Relaxed structures from a DFT study of Al(acac)Cl2 adsorbed on Al/Co-terminated CoAl(110)

They can include metastable forms and reference structures, such as a clean host or a free molecule. Learned potentials proposed many of the starting structures, and made any amorphous part.

A slab (Al57C5Cl2Co56H7O2), relaxed in rev-vdW-DF2 with the first 56 atoms held:
129
Lattice="13.9062 0 0 -4.6354 11.472 0 0 0 25" pbc="T T F"
Al 0 0 6
Al 6.953 0 6
Co 4.635 0.819 6
Co 11.589 0.819 6
Al 2.318 1.639 6
Al 9.271 1.639 6
Co 0 2.458 6
Co 6.953 2.458 6
Al 4.635 3.278 6
Al 11.589 3.278 6
Co 2.318 4.097 6
Co 9.271 4.097 6
Al 0 4.917 6
Al 6.953 4.917 6
Co -2.318 5.736 6
Co 4.635 5.736 6
Al 2.318 6.555 6
Al 9.271 6.555 6
Co 0 7.375 6
Co 6.953 7.375 6
Al -2.318 8.194 6
Al 4.635 8.194 6
Co 2.318 9.014 6
Co 9.271 9.014 6
Al 0 9.833 6
Al 6.953 9.833 6
Co -2.318 10.653 6
Co 4.635 10.653 6
Al 3.477 0 8.007
Al 10.43 0 8.007
Co 1.159 0.819 8.007
Co 8.112 0.819 8.007
Al 5.794 1.639 8.007
Al 12.747 1.639 8.007
Co 3.477 2.458 8.007
Co 10.43 2.458 8.007
Al 1.159 3.278 8.007
Al 8.112 3.278 8.007
Co -1.159 4.097 8.007
Co 5.794 4.097 8.007
Al 3.477 4.917 8.007
Al 10.43 4.917 8.007
Co 1.159 5.736 8.007
Co 8.112 5.736 8.007
Al -1.159 6.555 8.007
Al 5.794 6.555 8.007
Co 3.477 7.375 8.007
Co 10.43 7.375 8.007
Al 1.159 8.194 8.007
Al 8.112 8.194 8.007
Co -1.159 9.014 8.007
Co 5.794 9.014 8.007
Al -3.477 9.833 8.007
Al 3.477 9.833 8.007
Co 1.159 10.653 8.007
Co 8.112 10.653 8.007
Co 4.645 0.82 9.978
Co 11.595 0.824 10.014
Al 2.319 1.637 10.028
Al 9.254 1.629 9.984
Co 6.949 2.459 9.986
Al 4.633 3.281 10.005
Al 11.582 3.29 10.028
Co 2.305 4.085 10.024
Co 9.254 4.098 9.976
Al -0.002 4.914 10.035
Al 6.945 4.919 10.014
Co -2.318 5.734 9.99
Co 4.633 5.735 9.995
Al 2.325 6.553 10.01
Al 9.261 6.562 10.002
Co 0.013 7.373 9.978
Co 6.951 7.381 9.998
Al -2.313 8.191 9.997
Al 4.639 8.191 10.01
Co 2.327 9.012 9.991
Co 9.259 9.031 9.993
Al 0.015 9.827 9.997
Al 6.963 9.84 10.043
Co 4.641 10.643 9.986
Co -2.319 10.657 9.978
Al 2.325 11.47 10.009
Al 0.007 0.009 10.054
Co 0.004 2.461 10.095
Co 8.122 0.82 11.933
Co 3.51 2.453 11.92
Co 10.314 2.457 11.883
Co 5.777 4.091 11.933
Co 1.187 5.746 11.929
Co 8.097 5.752 11.935
Co 3.488 7.377 11.938
Co 10.424 7.361 11.918
Co -1.121 9.003 11.915
Co 5.786 8.992 11.945
Co 1.185 10.641 11.927
Co -1.195 4.159 12.013
Al -3.409 9.763 12.048
Al -1.088 11.424 12.036
Co 1.288 0.731 12.087
Al 5.819 1.628 12.111
Al 12.626 1.688 12.107
Al 8.064 3.295 12.138
Al 3.479 4.92 12.136
Al 10.371 4.926 12.055
Al 5.789 6.541 12.138
Al -1.154 6.605 12.055
Al 1.182 8.194 12.132
Al 8.12 8.208 12.126
Al 3.484 9.834 12.137
Co 8.2 10.697 12.074
Al 5.784 11.438 12.074
Al 1.147 3.267 12.285
C 13.053 0.02 13.935
C 0.632 0.125 13.968
C 1.501 1.29 13.993
O 12.475 1.389 13.996
O 0.955 2.642 14.144
Cl -1.519 4.503 14.416
H -3.533 10.71 14.42
H 3.5 1.967 14.512
H 3.229 0.217 14.771
C 2.76 1.212 14.83
H 6.718 10.572 14.915
Al -0.613 2.627 15.007
H 8.225 9.637 15.03
C 7.806 10.653 15.044
H 2.505 1.414 15.886
H 8.017 11.107 16.029
Cl -0.496 2.259 17.071

A slab (Al57C5Cl2Co56H7O2), relaxed in rev-vdW-DF2 with the first 56 atoms held:
129
Lattice="13.9062 0 0 -4.6354 11.472 0 0 0 25" pbc="T T F"
Al 0 0 6
Al 6.953 0 6
Co 4.635 0.819 6
Co 11.589 0.819 6
Al 2.318 1.639 6
Al 9.271 1.639 6
Co 0 2.458 6
Co 6.953 2.458 6
Al 4.635 3.278 6
Al 11.589 3.278 6
Co 2.318 4.097 6
Co 9.271 4.097 6
Al 0 4.917 6
Al 6.953 4.917 6
Co -2.318 5.736 6
Co 4.635 5.736 6
Al 2.318 6.555 6
Al 9.271 6.555 6
Co 0 7.375 6
Co 6.953 7.375 6
Al -2.318 8.194 6
Al 4.635 8.194 6
Co 2.318 9.014 6
Co 9.271 9.014 6
Al 0 9.833 6
Al 6.953 9.833 6
Co -2.318 10.653 6
Co 4.635 10.653 6
Al 3.477 0 8.007
Al 10.43 0 8.007
Co 1.159 0.819 8.007
Co 8.112 0.819 8.007
Al 5.794 1.639 8.007
Al 12.747 1.639 8.007
Co 3.477 2.458 8.007
Co 10.43 2.458 8.007
Al 1.159 3.278 8.007
Al 8.112 3.278 8.007
Co -1.159 4.097 8.007
Co 5.794 4.097 8.007
Al 3.477 4.917 8.007
Al 10.43 4.917 8.007
Co 1.159 5.736 8.007
Co 8.112 5.736 8.007
Al -1.159 6.555 8.007
Al 5.794 6.555 8.007
Co 3.477 7.375 8.007
Co 10.43 7.375 8.007
Al 1.159 8.194 8.007
Al 8.112 8.194 8.007
Co -1.159 9.014 8.007
Co 5.794 9.014 8.007
Al -3.477 9.833 8.007
Al 3.477 9.833 8.007
Co 1.159 10.653 8.007
Co 8.112 10.653 8.007
Co 4.638 0.819 9.992
Co 11.578 0.828 10.003
Al 2.323 1.634 10.005
Al 9.281 1.64 10.042
Co 6.957 2.446 9.986
Co -0.009 2.476 10.006
Al 4.638 3.274 10.017
Al 11.564 3.264 10.04
Co 2.329 4.098 9.986
Co 9.286 4.102 10.037
Al 0.025 4.934 9.994
Al 6.927 4.898 9.967
Co 4.637 5.733 9.999
Al 2.331 6.561 10.002
Al 9.281 6.568 10.029
Co 0.003 7.376 10.001
Co 6.941 7.368 9.972
Al -2.321 8.189 10.04
Al 4.632 8.194 10.01
Co 2.315 9.011 9.994
Co 9.275 9.006 9.999
Al 0.005 9.834 10.014
Al 6.945 9.828 10.001
Co -2.306 10.647 9.989
Co 4.629 10.657 9.99
Al -4.628 11.466 10.002
Al 2.317 11.466 10.012
Co -2.311 5.72 10.068
Co 1.182 0.806 11.928
Co 8.1 0.799 11.939
Co 3.489 2.443 11.936
Co -1.057 4.01 11.931
Co 5.812 4.098 11.933
Co 1.212 5.74 11.906
Co 8.021 5.731 11.875
Co 3.486 7.366 11.939
Co -1.131 9.025 11.945
Co 5.775 9.012 11.927
Co 8.11 10.619 11.914
Co 1.164 10.651 11.941
Al 8.107 3.272 12.04
Co 10.385 7.413 12.033
Al 3.49 -0.001 12.137
Al 12.786 1.544 12.057
Al 5.795 1.636 12.124
Co 10.471 2.447 12.145
Al 1.218 3.245 12.08
Al 3.506 4.906 12.135
Al -1.134 6.583 12.123
Al 1.178 8.194 12.147
Al 8.048 8.183 12.083
Al 3.469 9.818 12.136
Al -3.476 9.864 12.097
Al 5.796 11.441 12.104
Al 10.377 4.97 12.229
Al 5.79 6.569 12.166
O -1.814 5.093 13.37
C 11.512 2.814 13.942
C -1.369 3.883 13.883
C 10.091 3.1 14.071
O 9.813 4.475 14.126
Al 8.458 5.708 14.146
Cl 10.013 7.429 14.398
H 11.861 1.927 14.489
H 0.415 4.747 14.72
H 8.193 2.382 14.855
H 9.538 1.226 15
C -0.337 3.984 14.968
C 9.271 2.291 15.05
H 0.17 3.021 15.122
H -0.832 4.269 15.914
Cl 7.279 5.612 15.915
H 9.459 2.667 16.072

A slab (Al57C5Cl2Co56H7O2), relaxed in rev-vdW-DF2 with the first 56 atoms held:
129
Lattice="13.9062 0 0 -4.6354 11.472 0 0 0 25" pbc="T T F"
Al 0 0 6
Al 6.953 0 6
Co 4.635 0.819 6
Co 11.589 0.819 6
Al 2.318 1.639 6
Al 9.271 1.639 6
Co 0 2.458 6
Co 6.953 2.458 6
Al 4.635 3.278 6
Al 11.589 3.278 6
Co 2.318 4.097 6
Co 9.271 4.097 6
Al 0 4.917 6
Al 6.953 4.917 6
Co -2.318 5.736 6
Co 4.635 5.736 6
Al 2.318 6.555 6
Al 9.271 6.555 6
Co 0 7.375 6
Co 6.953 7.375 6
Al -2.318 8.194 6
Al 4.635 8.194 6
Co 2.318 9.014 6
Co 9.271 9.014 6
Al 0 9.833 6
Al 6.953 9.833 6
Co -2.318 10.653 6
Co 4.635 10.653 6
Al 3.477 0 8.007
Al 10.43 0 8.007
Co 1.159 0.819 8.007
Co 8.112 0.819 8.007
Al 5.794 1.639 8.007
Al 12.747 1.639 8.007
Co 3.477 2.458 8.007
Co 10.43 2.458 8.007
Al 1.159 3.278 8.007
Al 8.112 3.278 8.007
Co -1.159 4.097 8.007
Co 5.794 4.097 8.007
Al 3.477 4.917 8.007
Al 10.43 4.917 8.007
Co 1.159 5.736 8.007
Co 8.112 5.736 8.007
Al -1.159 6.555 8.007
Al 5.794 6.555 8.007
Co 3.477 7.375 8.007
Co 10.43 7.375 8.007
Al 1.159 8.194 8.007
Al 8.112 8.194 8.007
Co -1.159 9.014 8.007
Co 5.794 9.014 8.007
Al -3.477 9.833 8.007
Al 3.477 9.833 8.007
Co 1.159 10.653 8.007
Co 8.112 10.653 8.007
Al 6.962 -0.001 10.012
Co 4.649 0.82 9.982
Co 11.585 0.818 9.998
Al 2.322 1.63 10.037
Al 9.263 1.641 9.994
Co 6.951 2.457 9.99
Al 4.636 3.281 10
Al 11.585 3.303 10.034
Co 2.302 4.092 10.026
Co 9.267 4.101 9.995
Al -0.005 4.917 10.018
Al 6.949 4.916 10.017
Co -2.315 5.742 10.003
Co 4.632 5.736 9.997
Al 2.316 6.546 10.028
Al 9.261 6.554 9.998
Co 0.004 7.37 9.997
Co 6.949 7.376 9.997
Al -2.325 8.204 9.993
Al 4.638 8.189 10.007
Co 2.328 9.009 9.988
Co 9.253 9.022 9.99
Al 0.015 9.835 9.988
Al 6.959 9.83 10.038
Co 4.637 10.643 9.979
Co -2.322 10.664 9.983
Co 0.017 2.461 10.055
Al -4.63 11.466 10.05
Co 8.139 0.829 11.93
Co 3.536 2.45 11.919
Co 10.341 2.487 11.922
Co 5.777 4.081 11.936
Co 8.115 5.748 11.936
Co 3.497 7.383 11.935
Co 10.384 7.357 11.915
Co -1.111 9.034 11.899
Co 5.777 8.985 11.946
Co 1.178 10.636 11.931
Al 12.657 1.657 11.965
Co 1.151 5.644 11.98
Co 1.256 0.703 12.096
Al 5.831 1.619 12.126
Al 8.073 3.301 12.142
Co -1.145 4.141 12.052
Al 3.477 4.91 12.126
Al 10.418 4.923 12.139
Al 5.801 6.529 12.135
Al -1.243 6.676 12.055
Al 1.175 8.184 12.087
Al 8.101 8.196 12.139
Al -3.415 9.75 12.051
Al 3.479 9.842 12.125
Co 8.179 10.642 12.067
Al -1.096 11.446 12.062
Al 5.787 11.428 12.054
Al 1.196 3.167 12.261
O 12.312 1.349 13.809
C 12.911 0.022 13.915
Cl -0.143 5.522 13.857
C 0.479 0.144 13.976
C 1.3 1.329 14.034
O 0.751 2.661 14.122
Al -1.053 3.034 14.246
H -3.682 10.743 14.446
H 3.284 2.038 14.572
H 3.028 0.29 14.85
C 2.548 1.28 14.888
H 6.557 10.64 14.921
C 7.641 10.743 15.069
H 8.069 9.734 15.157
H 2.27 1.495 15.935
H 7.817 11.289 16.014
Cl 12.108 3.565 16.155

A slab (Al57C5Cl2Co56H7O2), relaxed in rev-vdW-DF2 with the first 56 atoms held:
129
Lattice="13.9062 0 0 -4.6354 11.472 0 0 0 25" pbc="T T F"
Al 0 0 6
Al 6.953 0 6
Co 4.635 0.819 6
Co 11.589 0.819 6
Al 2.318 1.639 6
Al 9.271 1.639 6
Co 0 2.458 6
Co 6.953 2.458 6
Al 4.635 3.278 6
Al 11.589 3.278 6
Co 2.318 4.097 6
Co 9.271 4.097 6
Al 0 4.917 6
Al 6.953 4.917 6
Co -2.318 5.736 6
Co 4.635 5.736 6
Al 2.318 6.555 6
Al 9.271 6.555 6
Co 0 7.375 6
Co 6.953 7.375 6
Al -2.318 8.194 6
Al 4.635 8.194 6
Co 2.318 9.014 6
Co 9.271 9.014 6
Al 0 9.833 6
Al 6.953 9.833 6
Co -2.318 10.653 6
Co 4.635 10.653 6
Al 3.477 0 8.007
Al 10.43 0 8.007
Co 1.159 0.819 8.007
Co 8.112 0.819 8.007
Al 5.794 1.639 8.007
Al 12.747 1.639 8.007
Co 3.477 2.458 8.007
Co 10.43 2.458 8.007
Al 1.159 3.278 8.007
Al 8.112 3.278 8.007
Co -1.159 4.097 8.007
Co 5.794 4.097 8.007
Al 3.477 4.917 8.007
Al 10.43 4.917 8.007
Co 1.159 5.736 8.007
Co 8.112 5.736 8.007
Al -1.159 6.555 8.007
Al 5.794 6.555 8.007
Co 3.477 7.375 8.007
Co 10.43 7.375 8.007
Al 1.159 8.194 8.007
Al 8.112 8.194 8.007
Co -1.159 9.014 8.007
Co 5.794 9.014 8.007
Al -3.477 9.833 8.007
Al 3.477 9.833 8.007
Co 1.159 10.653 8.007
Co 8.112 10.653 8.007
Al 6.961 0.002 10.012
Co 4.642 0.818 9.99
Co 11.593 0.803 10.016
Al 9.263 1.637 10.004
Al 2.336 1.654 10.009
Co 0.021 2.434 10.026
Co 6.95 2.456 9.994
Al 4.644 3.283 10.001
Al 11.58 3.28 9.995
Co 2.327 4.099 9.991
Co 9.261 4.095 9.995
Al 0.006 4.916 9.986
Al 6.948 4.912 10.019
Co 4.634 5.737 9.995
Co 11.579 5.738 9.963
Al 9.251 6.535 9.974
Al 2.326 6.557 10.011
Co 0.002 7.39 10.003
Co 6.945 7.374 9.987
Al -2.301 8.2 10.031
Al 4.634 8.195 10.008
Co 2.322 9.021 9.989
Co 9.275 9.021 10.028
Al 0 9.834 10.033
Al 6.957 9.835 10.041
Co 4.641 10.65 9.993
Al 9.245 11.457 10.047
Co -2.33 10.66 10.058
Co 8.118 0.83 11.94
Co 3.514 2.485 11.918
Co 10.392 2.468 11.919
Co 5.78 4.09 11.938
Co -1.182 4.152 11.871
Co 1.146 5.739 11.92
Co 8.12 5.734 11.93
Co 10.418 7.3 11.891
Co 3.495 7.379 11.939
Co 5.777 8.994 11.935
Co 1.186 10.661 11.933
Co 1.175 0.757 11.991
Al 3.512 0.023 12.082
Al 10.407 0.003 12.108
Al 5.813 1.641 12.138
Al 12.66 1.706 12.079
Al 1.177 3.328 12.113
Al 8.096 3.286 12.145
Al 3.472 4.936 12.144
Al -1.179 6.528 12.067
Al 5.798 6.537 12.126
Al 1.208 8.175 12.091
Al 8.121 8.168 12.05
Co -1.12 8.999 12.054
Al 3.486 9.841 12.134
Co 8.121 10.652 12.14
Al 10.432 4.91 12.16
Al -3.448 9.779 12.165
O 0.286 1.972 13.319
C 0.608 0.729 13.897
C 8.62 11.412 13.994
Al -3.142 7.816 14.12
O 10.03 9.522 14.088
C 8.701 9.991 14.103
Cl -1.057 8.783 14.411
H 12.441 0.431 14.548
H 2.396 1.495 14.813
H 7.729 8.163 14.808
C 1.57 0.809 15.049
C 7.785 9.239 15.036
H 6.77 9.655 14.992
H -2.656 11.289 15.279
H 1.042 1.183 15.946
Cl 10.349 6.756 15.923
H 8.175 9.329 16.065
